Relaxed surfaces of SrTi2N3 (Immm)

Miller indices refer to the conventional cell with roughly a = 3.6 Å, b = 4.0 Å, c = 10.7 Å. A slab's termination, or an adsorbate's site, needn't be the most stable one. Unless it was free, the lattice is the bulk crystal's, which may come from another functional.

A (011) slab with N added as an adsorbate (13 N, 4 Sr and 8 Ti atoms), relaxed in RPBE with the first 13 atoms held:
25
Lattice="5.9267 0 0 -2.0658 6.6863 0 0 0 23.2559" pbc="T T F"
Sr 3.79 6.652 6.611
N 3.207 0.924 7.256
N 2.237 4.412 7.342
Ti 2.061 2.473 7.812
Ti 0.955 5.779 7.893
N 0.258 1.83 8.364
N -0.871 5.324 8.419
Ti 4.429 1.387 9.163
Ti 3.379 4.688 9.162
N 2.929 2.721 9.549
N 1.923 6.104 9.573
Sr 1.51 0.491 10.379
Sr 0.484 3.787 10.377
N 4.934 1.591 11.205
N 3.97 4.82 11.173
Ti 2.477 6.259 11.619
Ti 3.462 2.899 11.672
N 1.648 2.436 12.315
N 0.802 5.659 12.309
Ti -1.008 5.139 12.914
Ti -0.066 1.86 12.982
N 3.705 6.584 13.332
N 4.271 3.222 13.534
N -0.469 3.552 14.224
Sr 1.88 4.256 14.217

A (011) slab with N added as an adsorbate (13 N, 4 Sr and 8 Ti atoms), relaxed in RPBE with the first 13 atoms held:
25
Lattice="5.9267 0 0 -2.0658 6.6863 0 0 0 23.2559" pbc="T T F"
Sr 3.79 6.652 6.611
N 3.207 0.924 7.256
N 2.237 4.412 7.342
Ti 2.061 2.473 7.812
Ti 0.955 5.779 7.893
N 0.258 1.83 8.364
N -0.871 5.324 8.419
Ti 4.429 1.387 9.163
Ti 3.379 4.688 9.162
N 2.929 2.721 9.549
N 1.923 6.104 9.573
Sr 1.51 0.491 10.379
Sr 0.484 3.787 10.377
N 4.94 1.569 11.136
N 3.79 4.8 11.076
Ti 2.516 6.213 11.696
Ti 3.475 2.959 11.782
N 1.711 2.385 12.231
N 0.922 5.632 12.369
Ti -0.005 1.847 12.898
N 4.648 3.225 13.299
N 3.649 6.665 13.296
Ti -0.735 5.239 13.478
Sr 2.153 5.44 14.957
N -0.188 5.361 15.121

A (011) slab (12 N, 4 Sr and 8 Ti atoms), relaxed in RPBE with the first 13 atoms held:
24
Lattice="5.9267 0 0 -2.0658 6.6863 0 0 0 23.2559" pbc="T T F"
Sr 3.79 6.652 6.611
N 3.207 0.924 7.256
N 2.237 4.412 7.342
Ti 2.061 2.473 7.812
Ti 0.955 5.779 7.893
N 0.258 1.83 8.364
N -0.871 5.324 8.419
Ti 4.429 1.387 9.163
Ti 3.379 4.688 9.162
N 2.929 2.721 9.549
N 1.923 6.104 9.573
Sr 1.51 0.491 10.379
Sr 0.484 3.787 10.377
N 4.992 1.556 11.206
N 3.931 4.86 11.184
Ti 3.491 2.89 11.589
Ti 2.476 6.275 11.594
N 0.798 5.64 12.34
N 1.737 2.45 12.392
Ti -0.067 1.804 12.943
Ti -1.027 5.184 12.864
N 3.619 6.552 13.415
N 4.718 3.353 13.503
Sr 2.065 4.311 14.146
